Relaxed crystal structures

Cu2MnAlSe4 (I-4), relaxed in r2SCAN:
{"group": "I-4", "cell": {"a": 5.587, "c": 11.269}, "sites": [["Cu", "2a", 0, 0, 0], ["Cu", "2c", 0, 0.5, 0.25], ["Mn", "2b", 0, 0, 0.5], ["Al", "2d", 0, 0.5, 0.75], ["Se", "8g", 0.2437, 0.2423, 0.1283]]}

Cu2MnAlSe4 (I-4), relaxed in HSE06:
{"group": "I-4", "cell": {"a": 5.668, "c": 11.22}, "sites": [["Cu", "2a", 0, 0, 0], ["Cu", "2c", 0, 0.5, 0.25], ["Mn", "2b", 0, 0, 0.5], ["Al", "2d", 0, 0.5, 0.75], ["Se", "8g", 0.245, 0.2395, 0.1298]]}

KCuMnSe3 (P21/m), relaxed in r2SCAN:
{"group": "P2_1/m", "cell": {"a": 8.514, "b": 3.794, "c": 9.292, "beta": 111.35}, "sites": [["K", "2e", 0.2223, 0.25, 0.2605], ["Cu", "2e", 0.0731, 0.25, 0.595], ["Mn", "2e", 0.679, 0.25, 0.1502], ["Se", "2e", 0.1276, 0.25, 0.8689], ["Se", "2e", 0.5273, 0.25, 0.8599], ["Se", "2e", 0.7679, 0.25, 0.4423]]}

Cu2MnTe3 (Fdd2), relaxed in r2SCAN:
{"group": "Fdd2", "cell": {"a": 8.498, "b": 25.367, "c": 11.903}, "sites": [["Cu", "8a", 0, 0, 0.0006], ["Cu", "8a", 0, 0, 0.5], ["Cu", "16b", 0.0021, 0.1655, 0.4966], ["Mn", "16b", 0.0045, 0.3315, 0.4978], ["Te", "16b", -0.0072, 0.4189, 0.3728], ["Te", "16b", -0.0005, 0.2544, 0.8679], ["Te", "16b", -0.0111, 0.0824, 0.3774]]}
